Relaxed point defects in HfTiO4 (P2/c)

Each is one defect in a periodic cell, named by the atoms that it adds and removes. Nearby atoms may have rearranged, and its site needn't be the most stable one. Unless it was free, the lattice is the bulk crystal's, which may come from another functional.

O in place of one Ti atom (Hf16O65Ti15, charge -5, atomic moments summing to 0.9 μB), loosely relaxed in r2SCAN:
96
Lattice="9.5355 -5.5336 -0.1617 -9.5355 -5.5336 0.1617 0.3476 -5.5336 -10.0743" pbc="T T T"
O 8.608 -11.542 -10.17
O -0.748 -11.567 -9.753
O 4.013 -11.638 -9.802
O 3.76 -8.908 -9.645
O -1.083 -14.331 -9.457
O -5.265 -11.757 -9.536
O -5.71 -8.97 -9.524
O -0.932 -8.83 -9.514
Ti 5.016 -10.087 -8.9
Hf 2.588 -7.106 -8.935
Hf 2.662 -12.883 -8.761
Hf -2.087 -12.793 -8.837
Ti 0.312 -10.061 -8.795
Ti -4.436 -10.094 -8.73
Hf -2.017 -7.079 -8.705
O 1.549 -8.87 -8.052
O 6.209 -8.856 -8.079
O 1.674 -14.365 -7.951
O 6.011 -11.635 -7.955
O -3.21 -8.848 -7.982
O 1.344 -11.606 -7.905
O -3.335 -11.526 -7.666
O 1.374 -6.161 -7.688
O -0.77 -10.475 -7.257
O 3.937 -10.431 -7.266
O -5.522 -10.433 -7.153
O 3.736 -7.598 -7.162
O -1.097 -5.168 -7.064
O -1.044 -13.203 -7.048
O -1.021 -7.741 -7.04
O -5.738 -7.651 -6.9
Ti 0.251 -12.058 -6.36
Hf 7.341 -9.291 -6.416
Ti 5.001 -6.458 -6.357
Ti 0.17 -6.37 -6.354
Hf -2.183 -9.389 -6.307
Hf 2.596 -9.225 -6.321
Hf -6.97 -9.406 -6.192
Ti -4.544 -6.421 -6.17
O 1.482 -13.199 -5.505
O 1.476 -7.653 -5.472
O 6.24 -7.588 -5.521
O 1.248 -10.459 -5.408
O 5.98 -10.417 -5.407
O -3.291 -7.65 -5.425
O 1.157 -4.918 -5.31
O -3.523 -10.441 -5.196
O -0.86 -11.654 -4.867
O 3.821 -6.047 -4.83
O -1.13 -8.958 -4.563
O 3.698 -8.87 -4.608
O -5.663 -6.086 -4.585
O -0.879 -6.17 -4.531
O -1.138 -3.363 -4.508
O -5.871 -8.908 -4.409
Ti 0.145 -10.165 -3.845
Ti 4.893 -10.078 -3.783
Hf 2.508 -7.199 -3.799
Hf 7.375 -7.099 -3.785
Hf -2.256 -7.343 -3.666
Ti 0.049 -4.6 -3.747
Ti -4.613 -10.101 -3.618
Hf -6.997 -7.269 -3.64
O 1.423 -8.923 -3.136
O 6.155 -8.907 -3.035
O 1.369 -3.403 -3.017
O 1.148 -11.646 -2.905
O 5.771 -6.205 -2.918
O -3.334 -9.014 -2.823
O -3.628 -6.141 -2.766
O 1.168 -6.086 -2.755
O -1.296 -10.858 -2.594
O 3.748 -4.963 -2.247
O 3.511 -7.693 -2.054
O -1.008 -4.975 -2.136
O -5.767 -4.923 -2.075
O -1.151 -7.752 -1.977
O -1.143 -2.234 -2.009
O -6.01 -7.661 -1.879
Hf 2.243 -9.389 -1.282
Ti 4.752 -6.504 -1.28
Hf 2.367 -3.83 -1.282
O 0.167 -9.897 -1.186
Ti 0.034 -6.476 -1.215
Hf -2.297 -3.743 -1.167
Ti 0.072 -0.811 -1.206
Ti -4.698 -6.483 -1.145
Hf -2.06 -9.546 -1.023
O -3.485 -7.68 -0.464
O 1.295 -7.659 -0.471
O 6.056 -7.634 -0.506
O 1.171 -2.275 -0.488
O 5.791 -4.916 -0.367
O 1.047 -4.97 -0.287
O -3.664 -4.94 -0.232
O -7.883 -5.483 -0.016

Hf in place of one O atom (Hf17O63Ti16, charge +2, atomic moments summing to 1.8 μB), loosely relaxed in r2SCAN:
96
Lattice="9.5355 -5.5336 -0.1617 -9.5355 -5.5336 0.1617 0.3476 -5.5336 -10.0743" pbc="T T T"
O 4.066 -11.524 -10.011
O -0.751 -6.233 -9.813
O -0.708 -11.73 -9.68
O -5.472 -11.615 -9.678
O 3.833 -8.899 -9.694
O -1.038 -14.454 -9.603
O -1.014 -8.963 -9.613
O -5.625 -8.805 -9.45
Hf -2.482 -12.601 -8.953
Ti 5.089 -10.109 -8.984
Ti 0.311 -10.037 -8.824
Hf -2.127 -7.294 -8.787
Hf 2.747 -7.267 -8.827
Ti 0.306 -4.901 -8.817
Hf 0.312 -13.258 -8.695
Hf 3.12 -12.602 -8.694
Ti -4.478 -10.096 -8.661
O 6.226 -8.828 -8.195
O 1.687 -14.499 -7.999
O 6.05 -11.64 -7.977
O 1.611 -8.986 -8.032
O -3.211 -8.928 -7.914
O 1.332 -6.251 -7.809
O -3.471 -11.541 -7.649
O 3.765 -10.754 -7.526
O -1.133 -13.13 -7.256
O -5.661 -10.585 -7.216
O -0.683 -10.413 -7.221
O -0.83 -4.967 -7.216
O 3.778 -7.773 -7.112
O -1.055 -7.697 -7.066
O -5.639 -7.792 -6.85
Hf 7.353 -9.267 -6.516
Hf 2.661 -9.436 -6.334
Ti 0.187 -6.549 -6.254
Ti 4.935 -6.481 -6.29
Ti 0.247 -11.873 -6.211
Hf -2.116 -9.398 -6.193
Hf -6.879 -9.418 -6.097
Ti -4.438 -6.484 -6.145
O 1.476 -13.231 -5.599
O 6.227 -7.636 -5.603
O 5.974 -10.396 -5.513
O 1.447 -7.752 -5.525
O -3.226 -7.64 -5.407
O -3.616 -10.418 -5.285
O 1.228 -4.983 -5.343
O 1.336 -10.513 -5.236
O 3.798 -6.029 -4.811
O -1.027 -11.488 -4.742
O -0.875 -6.098 -4.69
O -5.644 -6.033 -4.662
O 3.656 -8.878 -4.606
O -1.101 -3.325 -4.635
O -1.079 -8.854 -4.503
O -5.895 -8.849 -4.403
Ti 4.907 -10.069 -3.873
Hf 7.317 -7.217 -3.902
Hf 2.498 -7.258 -3.846
Ti 0.123 -4.515 -3.847
Ti 0.121 -10.074 -3.715
Ti -4.63 -10.028 -3.691
Hf -7.069 -7.173 -3.745
Hf -2.21 -7.189 -3.657
O 6.138 -8.876 -3.12
O -3.359 -8.867 -2.964
O 1.349 -3.353 -3.04
O 1.103 -11.664 -2.855
O 1.356 -8.869 -2.91
O 5.955 -6.056 -2.942
O 1.218 -6.039 -2.82
O -3.609 -6.018 -2.733
O 3.843 -4.895 -2.293
O -0.978 -10.513 -2.193
O -1.012 -4.986 -2.237
O 3.54 -7.635 -2.107
O -5.737 -4.863 -2.072
O -1.163 -7.673 -1.963
O -6.043 -7.624 -1.986
O -1.2 -2.211 -2.037
Ti 4.854 -6.482 -1.44
Ti 0.095 -6.368 -1.37
Hf -2.352 -9.385 -1.252
Ti -4.838 -6.452 -1.251
Hf 2.42 -3.817 -1.337
Ti 0.056 -1.02 -1.287
Hf 2.436 -9.282 -1.216
Hf -2.412 -3.871 -1.234
O -3.623 -7.759 -0.553
O 6.008 -7.751 -0.601
O 1.309 -2.154 -0.468
O 5.901 -5.016 -0.376
O 1.013 -4.908 -0.35
O 1.083 -10.495 -0.339
O 1.295 -7.568 -0.249
O -3.569 -5.158 -0.061

Hf in place of one O atom (Hf17O63Ti16, charge +4), loosely relaxed in r2SCAN:
96
Lattice="9.5355 -5.5336 -0.1617 -9.5355 -5.5336 0.1617 0.3476 -5.5336 -10.0743" pbc="T T T"
O 4.06 -11.448 -10.041
O -0.717 -6.266 -9.8
O -0.711 -11.739 -9.675
O -5.446 -11.599 -9.67
O 3.862 -8.869 -9.695
O -0.92 -14.587 -9.594
O -1.019 -8.954 -9.599
O -5.649 -8.769 -9.432
Ti 5.128 -10.081 -8.978
Hf -2.497 -12.502 -8.908
Hf 2.786 -7.273 -8.85
Hf 0.313 -13.296 -8.792
Ti 0.294 -10.02 -8.807
Hf -2.175 -7.289 -8.771
Ti 0.303 -5.086 -8.816
Hf 3.118 -12.519 -8.721
Ti -4.516 -10.074 -8.65
O 6.27 -8.779 -8.202
O 1.556 -14.584 -8.023
O 6.037 -11.606 -7.965
O 1.606 -8.973 -8.039
O -3.249 -8.878 -7.917
O 1.318 -6.271 -7.828
O -3.448 -11.45 -7.591
O 3.758 -10.723 -7.543
O -1.045 -13.097 -7.27
O -0.839 -5.004 -7.254
O -5.692 -10.585 -7.216
O -0.699 -10.434 -7.209
O 3.788 -7.768 -7.12
O -1.067 -7.701 -7.066
O -5.701 -7.764 -6.872
Hf 7.352 -9.286 -6.519
Hf 2.664 -9.408 -6.349
Ti 4.933 -6.475 -6.276
Hf -2.157 -9.404 -6.222
Ti 0.144 -6.576 -6.201
Ti 0.192 -11.878 -6.134
Hf -6.923 -9.399 -6.14
Ti -4.466 -6.491 -6.142
O 1.433 -13.208 -5.595
O 6.24 -7.646 -5.626
O 5.969 -10.398 -5.516
O 1.441 -7.749 -5.516
O -3.252 -7.645 -5.407
O 1.209 -4.977 -5.362
O 1.279 -10.525 -5.327
O -3.608 -10.432 -5.255
O -1.021 -11.514 -4.751
O 3.812 -6.046 -4.8
O -0.885 -6.1 -4.675
O -5.658 -6.034 -4.66
O -1.097 -3.319 -4.653
O 3.646 -8.887 -4.603
O -1.09 -8.875 -4.521
O -5.91 -8.866 -4.44
Ti 4.902 -10.073 -3.87
Hf 7.277 -7.244 -3.89
Ti 0.135 -4.491 -3.861
Hf 2.516 -7.262 -3.838
Ti -4.637 -10.024 -3.696
Ti 0.116 -10.034 -3.688
Hf -7.035 -7.218 -3.728
Hf -2.229 -7.209 -3.654
O 6.135 -8.871 -3.119
O 1.365 -3.363 -3.027
O 1.118 -11.664 -2.897
O -3.362 -8.863 -2.949
O 1.366 -8.879 -2.902
O 5.973 -6.041 -2.924
O 1.22 -6.041 -2.826
O -3.598 -6.011 -2.723
O 3.844 -4.91 -2.314
O -0.949 -10.502 -2.185
O -1.003 -4.959 -2.23
O 3.546 -7.649 -2.093
O -5.722 -4.874 -2.055
O -1.153 -7.667 -1.96
O -6.011 -7.644 -1.978
O -1.194 -2.206 -2.043
Ti 4.855 -6.473 -1.447
Ti 0.083 -6.317 -1.408
Ti 0.111 -1.049 -1.353
Hf 2.44 -3.854 -1.316
Hf -2.344 -9.38 -1.249
Hf 2.454 -9.296 -1.204
Ti -4.807 -6.467 -1.249
Hf -2.417 -3.863 -1.219
O 6.002 -7.75 -0.597
O -3.564 -7.743 -0.519
O 1.327 -2.164 -0.483
O 5.94 -5.025 -0.354
O 1.098 -10.537 -0.303
O 1.316 -7.547 -0.255
O 1.008 -4.914 -0.33
O -3.557 -5.148 -0.027

Hf in place of one O atom (Hf17O63Ti16, charge +6), loosely relaxed in r2SCAN:
96
Lattice="9.5355 -5.5336 -0.1617 -9.5355 -5.5336 0.1617 0.3476 -5.5336 -10.0743" pbc="T T T"
O -5.741 -11.268 -9.862
O -0.779 -6.357 -9.887
O -0.599 -11.861 -9.701
O -1.056 -9.022 -9.645
O 3.895 -8.668 -9.64
O 1.424 -15.244 -9.482
O -1.082 -14.541 -9.52
O -5.484 -8.622 -9.365
Hf 0.521 -13.416 -9.02
Ti 5.084 -9.969 -8.959
Hf -2.37 -12.649 -8.898
Ti 0.265 -10.01 -8.875
Hf 2.743 -7.089 -8.822
Ti -0.054 -5.164 -8.786
Hf 3.369 -12.376 -8.66
Hf -2.232 -7.422 -8.704
Ti -4.473 -10.091 -8.639
O 5.655 -11.924 -8.179
O 1.546 -8.961 -8.059
O 6.291 -8.838 -8.131
O 1.495 -12.042 -7.886
O -3.171 -9.038 -7.828
O 1.159 -6.249 -7.84
O -3.599 -11.657 -7.729
O 3.813 -10.605 -7.495
O -0.83 -13.299 -7.294
O -5.79 -10.643 -7.317
O -0.682 -10.598 -7.277
O -1.192 -5.257 -7.347
O 3.701 -7.744 -7.115
O -1.023 -7.856 -7.046
O -5.76 -7.86 -6.781
Hf 2.599 -9.381 -6.356
Hf 7.356 -9.34 -6.446
Ti 4.902 -6.533 -6.339
Ti 0.251 -12.04 -6.175
Ti 0.151 -6.672 -6.179
Hf -1.996 -9.519 -6.113
Ti -4.452 -6.607 -6.071
Hf -6.724 -9.543 -5.885
O 6.216 -7.695 -5.666
O 5.997 -10.51 -5.551
O 1.085 -4.902 -5.521
O -8.052 -7.805 -5.363
O 1.447 -7.751 -5.433
O -3.191 -7.705 -5.379
O 1.317 -10.587 -5.285
O -3.58 -10.526 -5.28
O 3.665 -5.897 -4.944
O -0.989 -11.544 -4.828
O -0.899 -6.083 -4.718
O 3.685 -8.857 -4.649
O -5.615 -6.089 -4.615
O -1.096 -3.299 -4.639
O -1.013 -8.898 -4.434
O -5.791 -8.827 -4.327
Hf 7.246 -7.235 -3.974
Ti 4.875 -10.091 -3.891
Ti 0.168 -4.482 -3.889
Hf 2.612 -7.272 -3.761
Ti -4.532 -10.055 -3.671
Hf -7.022 -7.219 -3.672
Ti 0.263 -10.038 -3.64
Hf -2.18 -7.168 -3.616
O 6.115 -8.86 -3.192
O 1.402 -3.403 -2.98
O -3.325 -8.85 -2.941
O 1.2 -6.073 -2.94
O 6.012 -6.027 -2.892
O 1.132 -11.685 -2.835
O 1.465 -8.922 -2.804
O -3.548 -5.958 -2.646
O 3.82 -4.979 -2.415
O -1.021 -5.01 -2.287
O -0.842 -10.533 -2.071
O -5.699 -4.839 -2.119
O -1.24 -2.324 -2.135
O 3.618 -7.679 -2.023
O -1.11 -7.695 -1.94
O -5.994 -7.647 -1.927
Ti 0.127 -6.286 -1.46
Ti 4.886 -6.412 -1.385
Ti -0.013 -1.218 -1.448
Hf -2.324 -9.386 -1.255
Hf -2.504 -3.935 -1.311
Ti -4.816 -6.411 -1.225
Hf 2.549 -3.865 -1.243
Hf 2.582 -9.264 -1.031
O 6.039 -7.757 -0.62
O -3.569 -7.73 -0.49
O 1.502 -7.417 -0.363
O 0.943 -4.813 -0.405
O 1.303 -2.024 -0.434
O 5.912 -4.988 -0.341
O 3.572 -5.63 -0.083
O -3.601 -5.169 -0.02

Hf in place of one O atom (Hf17O63Ti16, charge +3, atomic moments summing to 0.9 μB), loosely relaxed in r2SCAN:
96
Lattice="9.5355 -5.5336 -0.1617 -9.5355 -5.5336 0.1617 0.3476 -5.5336 -10.0743" pbc="T T T"
O 4.068 -11.514 -10.002
O -0.745 -6.245 -9.822
O -0.708 -11.737 -9.679
O -5.484 -11.596 -9.685
O 3.842 -8.893 -9.692
O -1.062 -14.471 -9.598
O -1.014 -8.969 -9.601
O -5.624 -8.791 -9.441
Hf -2.482 -12.574 -8.963
Ti 5.103 -10.096 -8.978
Hf 0.328 -13.31 -8.786
Ti 0.296 -10.044 -8.809
Hf -2.13 -7.286 -8.785
Hf 2.752 -7.27 -8.831
Ti 0.307 -4.941 -8.814
Hf 3.119 -12.591 -8.683
Ti -4.48 -10.094 -8.656
O 6.253 -8.808 -8.19
O 1.689 -14.498 -8.003
O 6.055 -11.623 -7.966
O 1.607 -8.997 -8.031
O -3.22 -8.913 -7.917
O 1.338 -6.262 -7.806
O -3.462 -11.53 -7.644
O 3.761 -10.752 -7.527
O -1.029 -13.103 -7.253
O -5.659 -10.59 -7.217
O -0.693 -10.432 -7.199
O -0.825 -4.967 -7.219
O 3.785 -7.778 -7.115
O -1.056 -7.696 -7.065
O -5.644 -7.788 -6.843
Hf 7.356 -9.28 -6.512
Hf 2.673 -9.423 -6.339
Ti 4.945 -6.482 -6.292
Hf -2.132 -9.382 -6.2
Ti 0.189 -6.557 -6.247
Ti 0.178 -11.887 -6.129
Hf -6.881 -9.423 -6.113
Ti -4.439 -6.482 -6.142
O 1.437 -13.211 -5.604
O 6.242 -7.638 -5.613
O 5.979 -10.396 -5.507
O 1.45 -7.757 -5.518
O -3.227 -7.636 -5.402
O 1.291 -10.537 -5.315
O -3.612 -10.421 -5.28
O 1.228 -4.978 -5.346
O -1.038 -11.508 -4.753
O 3.806 -6.031 -4.815
O -0.871 -6.097 -4.686
O -5.661 -6.024 -4.667
O 3.653 -8.879 -4.602
O -1.095 -3.316 -4.641
O -1.076 -8.867 -4.505
O -5.905 -8.852 -4.413
Ti 4.904 -10.077 -3.87
Hf 7.285 -7.241 -3.878
Ti 0.125 -4.507 -3.861
Hf 2.514 -7.255 -3.847
Ti -4.636 -10.027 -3.694
Ti 0.127 -10.048 -3.684
Hf -7.061 -7.191 -3.739
Hf -2.207 -7.187 -3.651
O 6.136 -8.874 -3.118
O -3.365 -8.859 -2.969
O 1.352 -3.358 -3.039
O 1.098 -11.663 -2.881
O 1.366 -8.878 -2.909
O 5.956 -6.046 -2.931
O 1.221 -6.047 -2.821
O -3.609 -6.014 -2.731
O 3.838 -4.9 -2.297
O -0.979 -10.508 -2.205
O -1.013 -4.976 -2.233
O 3.545 -7.64 -2.104
O -5.735 -4.866 -2.074
O -1.154 -7.672 -1.959
O -6.042 -7.628 -1.985
O -1.2 -2.214 -2.036
Ti 4.846 -6.479 -1.432
Ti 0.092 -6.333 -1.394
Hf -2.368 -9.387 -1.264
Hf 2.42 -3.824 -1.329
Ti 0.064 -1.026 -1.296
Hf 2.454 -9.288 -1.204
Ti -4.84 -6.453 -1.249
Hf -2.416 -3.869 -1.222
O -3.622 -7.756 -0.552
O 6.009 -7.752 -0.599
O 1.314 -2.153 -0.474
O 5.903 -5.016 -0.368
O 1.074 -10.49 -0.345
O 1.311 -7.552 -0.263
O 1.007 -4.909 -0.341
O -3.565 -5.165 -0.052

Hf in place of one O atom (Hf17O63Ti16, charge +1, atomic moments summing to 0.9 μB), loosely relaxed in r2SCAN:
96
Lattice="9.5355 -5.5336 -0.1617 -9.5355 -5.5336 0.1617 0.3476 -5.5336 -10.0743" pbc="T T T"
O 4.083 -11.551 -10
O -0.738 -6.231 -9.804
O -5.477 -11.631 -9.665
O 3.822 -8.921 -9.703
O -1.036 -14.469 -9.618
O -0.771 -11.704 -9.64
O -1.011 -8.962 -9.615
O -5.607 -8.824 -9.444
Ti 5.084 -10.123 -8.988
Hf -2.482 -12.623 -8.936
Hf 0.309 -13.239 -8.762
Ti 0.309 -10.039 -8.814
Hf -2.12 -7.298 -8.786
Hf 2.741 -7.284 -8.834
Ti 0.309 -4.899 -8.812
Hf 3.134 -12.625 -8.687
Ti -4.468 -10.112 -8.657
O 6.224 -8.851 -8.183
O 1.664 -14.492 -7.982
O 6.067 -11.647 -7.977
O 1.602 -8.984 -8.02
O -3.203 -8.937 -7.916
O 1.332 -6.251 -7.829
O -3.473 -11.555 -7.647
O 3.777 -10.742 -7.516
O -1.109 -13.15 -7.259
O -5.66 -10.582 -7.207
O -0.686 -10.415 -7.193
O -0.829 -4.976 -7.234
O 3.776 -7.777 -7.115
O -1.047 -7.702 -7.069
O -5.623 -7.798 -6.841
Hf 7.38 -9.271 -6.51
Hf 2.655 -9.447 -6.325
Ti 0.197 -6.548 -6.263
Ti 4.929 -6.483 -6.288
Ti 0.255 -11.87 -6.226
Hf -2.116 -9.387 -6.185
Ti -4.434 -6.476 -6.15
Hf -6.886 -9.413 -6.097
O 1.49 -13.213 -5.601
O 6.232 -7.636 -5.607
O 5.984 -10.393 -5.508
O 1.448 -7.754 -5.524
O -3.223 -7.636 -5.41
O 1.222 -4.978 -5.371
O -3.609 -10.424 -5.288
O 1.341 -10.52 -5.209
O 3.794 -6.027 -4.811
O -1.013 -11.479 -4.731
O -0.877 -6.096 -4.716
O -5.646 -6.03 -4.671
O 3.657 -8.878 -4.613
O -1.095 -3.314 -4.64
O -1.079 -8.842 -4.501
O -5.894 -8.846 -4.401
Ti 4.899 -10.058 -3.867
Hf 7.33 -7.223 -3.91
Hf 2.47 -7.233 -3.828
Ti 0.134 -4.531 -3.829
Ti 0.118 -10.073 -3.718
Ti -4.634 -10.031 -3.694
Hf -7.072 -7.16 -3.738
Hf -2.206 -7.164 -3.656
O 6.133 -8.875 -3.111
O -3.372 -8.861 -2.982
O 1.347 -3.316 -3.05
O 1.345 -8.85 -2.899
O 5.96 -6.061 -2.95
O 1.259 -5.966 -2.855
O 1.114 -11.647 -2.84
O -3.631 -6.025 -2.735
O -1.063 -4.973 -2.32
O 3.856 -4.889 -2.285
O -0.98 -10.519 -2.185
O 3.549 -7.632 -2.112
O -5.749 -4.862 -2.07
O -1.21 -7.691 -1.969
O -6.053 -7.627 -1.979
O -1.196 -2.213 -2.039
Ti 4.866 -6.484 -1.44
Hf 2.396 -3.837 -1.356
Hf -2.36 -9.381 -1.277
Ti 0.054 -6.365 -1.345
Ti 0.057 -1.018 -1.285
Hf 2.425 -9.262 -1.206
Ti -4.845 -6.448 -1.247
Hf -2.395 -3.884 -1.24
O 6.019 -7.747 -0.603
O -3.636 -7.763 -0.549
O 1.302 -2.163 -0.471
O 5.903 -5.015 -0.379
O 1.084 -10.498 -0.327
O 1.018 -4.908 -0.318
O 1.368 -7.597 -0.22
O -3.586 -5.145 -0.078

Hf in place of one O atom (Hf17O63Ti16, charge +5, atomic moments summing to 0.7 μB), loosely relaxed in r2SCAN:
96
Lattice="9.5355 -5.5336 -0.1617 -9.5355 -5.5336 0.1617 0.3476 -5.5336 -10.0743" pbc="T T T"
O 1.355 -15.404 -9.875
O -0.82 -6.255 -9.896
O -5.688 -11.311 -9.848
O -0.581 -11.87 -9.677
O -1.035 -8.993 -9.637
O 3.893 -8.682 -9.641
O -1.136 -14.503 -9.523
O -5.537 -8.655 -9.362
Hf 0.535 -13.522 -9.051
Ti 5.083 -9.983 -8.953
Hf -2.344 -12.656 -8.912
Ti 0.263 -10.016 -8.874
Hf 2.764 -7.1 -8.828
Hf 3.345 -12.39 -8.668
Hf -2.205 -7.361 -8.73
Ti 0.043 -5.13 -8.682
Ti -4.461 -10.086 -8.648
O 5.673 -11.903 -8.171
O 1.549 -8.965 -8.059
O 6.271 -8.843 -8.124
O 1.474 -12.107 -7.902
O -3.166 -9.01 -7.858
O 1.242 -6.214 -7.772
O -3.577 -11.649 -7.73
O 3.796 -10.617 -7.495
O -0.894 -13.261 -7.271
O -5.766 -10.617 -7.306
O -0.666 -10.572 -7.268
O -1.173 -5.259 -7.27
O -1.018 -7.833 -7.059
O 3.715 -7.74 -7.111
O -5.758 -7.85 -6.78
Hf 2.599 -9.378 -6.355
Hf 7.364 -9.316 -6.448
Ti 4.92 -6.519 -6.336
Ti 0.234 -12.069 -6.209
Hf -2.008 -9.495 -6.142
Ti 0.132 -6.661 -6.145
Ti -4.458 -6.598 -6.074
Hf -6.758 -9.532 -5.896
O 5.985 -10.487 -5.558
O 6.222 -7.668 -5.638
O -8.072 -7.812 -5.356
O 1.441 -7.766 -5.441
O -3.193 -7.695 -5.381
O 1.097 -4.932 -5.448
O 1.338 -10.613 -5.287
O -3.581 -10.496 -5.292
O 3.679 -5.907 -4.933
O -0.967 -11.563 -4.831
O -0.895 -6.107 -4.669
O 3.685 -8.864 -4.648
O -5.605 -6.1 -4.603
O -1.1 -3.313 -4.617
O -1.016 -8.902 -4.465
O -5.816 -8.83 -4.335
Ti 4.892 -10.087 -3.898
Hf 7.275 -7.223 -3.946
Hf 2.596 -7.273 -3.78
Ti 0.161 -4.481 -3.843
Ti 0.255 -10.062 -3.674
Ti -4.548 -10.049 -3.678
Hf -7.049 -7.199 -3.671
Hf -2.187 -7.203 -3.597
O 6.133 -8.861 -3.179
O 1.4 -3.391 -2.972
O -3.328 -8.866 -2.932
O 1.213 -6.071 -2.903
O 5.98 -6.045 -2.912
O 1.143 -11.657 -2.785
O 1.455 -8.919 -2.849
O -3.536 -5.966 -2.661
O 3.829 -4.943 -2.395
O -0.916 -10.552 -2.173
O -1.008 -5 -2.246
O 3.617 -7.665 -2.051
O -5.69 -4.852 -2.13
O -1.215 -2.296 -2.103
O -1.102 -7.707 -1.931
O -6 -7.638 -1.938
Ti 4.867 -6.414 -1.397
Ti 0.135 -6.304 -1.426
Ti -0.035 -1.149 -1.371
Hf -2.488 -3.916 -1.296
Hf -2.317 -9.418 -1.241
Ti -4.802 -6.422 -1.229
Hf 2.538 -3.845 -1.241
Hf 2.554 -9.295 -1.082
O 6.027 -7.751 -0.611
O -3.577 -7.729 -0.5
O 1.511 -7.434 -0.367
O 0.956 -4.82 -0.391
O 1.3 -2.024 -0.417
O 5.894 -4.989 -0.342
O 3.566 -5.646 -0.079
O -3.58 -5.156 -0.033

Ti in place of one O atom (Hf16O63Ti17, charge +2, atomic moments summing to 1.8 μB), loosely relaxed in r2SCAN:
96
Lattice="9.5355 -5.5336 -0.1617 -9.5355 -5.5336 0.1617 0.3476 -5.5336 -10.0743" pbc="T T T"
O 4.064 -11.54 -9.991
O -0.732 -6.171 -9.788
O -0.675 -11.726 -9.653
O -5.471 -11.612 -9.682
O 3.836 -8.891 -9.679
O -0.976 -14.42 -9.589
O -1.004 -8.943 -9.609
O -5.649 -8.815 -9.443
Ti 5.078 -10.12 -8.975
Hf -2.42 -12.622 -8.921
Ti 0.296 -15.848 -8.814
Ti 0.304 -10.042 -8.827
Hf -2.12 -7.263 -8.79
Hf 2.733 -7.238 -8.824
Ti 0.332 -13.178 -8.694
Hf 3.044 -12.61 -8.702
Ti -4.468 -10.1 -8.673
O 6.243 -8.84 -8.188
O 1.609 -14.447 -8.009
O 6.055 -11.63 -7.961
O 1.601 -8.963 -8.038
O -3.214 -8.912 -7.931
O 1.319 -6.182 -7.838
O -3.452 -11.54 -7.657
O 3.734 -10.755 -7.521
O -1.07 -13.137 -7.262
O -5.658 -10.58 -7.217
O -0.681 -10.421 -7.216
O -0.834 -4.966 -7.222
O 3.779 -7.762 -7.118
O -1.055 -7.689 -7.07
O -5.675 -7.792 -6.862
Hf 7.352 -9.287 -6.503
Hf 2.647 -9.414 -6.347
Ti 0.182 -6.529 -6.271
Ti 4.949 -6.479 -6.298
Ti 0.223 -11.931 -6.24
Hf -2.126 -9.396 -6.218
Ti -4.462 -6.499 -6.156
Hf -6.913 -9.413 -6.135
O 1.466 -13.226 -5.595
O 6.246 -7.643 -5.615
O 5.959 -10.404 -5.518
O 1.444 -7.741 -5.54
O -3.242 -7.652 -5.412
O 1.305 -10.543 -5.311
O -3.6 -10.43 -5.281
O 1.233 -4.988 -5.333
O -1.007 -11.533 -4.771
O 3.825 -6.062 -4.801
O -0.881 -6.107 -4.691
O 3.642 -8.899 -4.607
O -5.645 -6.059 -4.649
O -1.102 -3.341 -4.62
O -1.082 -8.88 -4.519
O -5.91 -8.885 -4.428
Ti 4.901 -10.082 -3.869
Hf 2.493 -7.259 -3.852
Hf 7.312 -7.225 -3.89
Ti 0.121 -4.535 -3.826
Ti 0.127 -10.091 -3.732
Ti -4.63 -10.042 -3.69
Hf -7.058 -7.207 -3.728
Hf -2.213 -7.215 -3.667
O 6.141 -8.887 -3.122
O 1.356 -3.368 -3.031
O 1.11 -11.671 -2.866
O -3.35 -8.89 -2.947
O 1.361 -8.894 -2.935
O 5.943 -6.074 -2.941
O 1.205 -6.071 -2.816
O -3.605 -6.035 -2.739
O 3.836 -4.902 -2.289
O -0.979 -10.516 -2.215
O -1 -4.979 -2.212
O 3.529 -7.642 -2.102
O -5.724 -4.872 -2.061
O -1.164 -7.675 -1.965
O -6.021 -7.635 -1.98
O -1.197 -2.193 -2.026
Ti 4.84 -6.481 -1.431
Ti 0.103 -6.397 -1.343
Hf 2.425 -3.818 -1.322
Ti 0.063 -0.998 -1.279
Hf -2.323 -9.383 -1.224
Hf 2.437 -9.289 -1.222
Ti -4.809 -6.463 -1.237
Hf -2.399 -3.862 -1.232
O 6.012 -7.74 -0.597
O -3.584 -7.757 -0.533
O 1.313 -2.141 -0.471
O 5.898 -5.008 -0.37
O 1.078 -10.483 -0.332
O 1.034 -4.913 -0.333
O 1.27 -7.576 -0.249
O -3.556 -5.149 -0.071
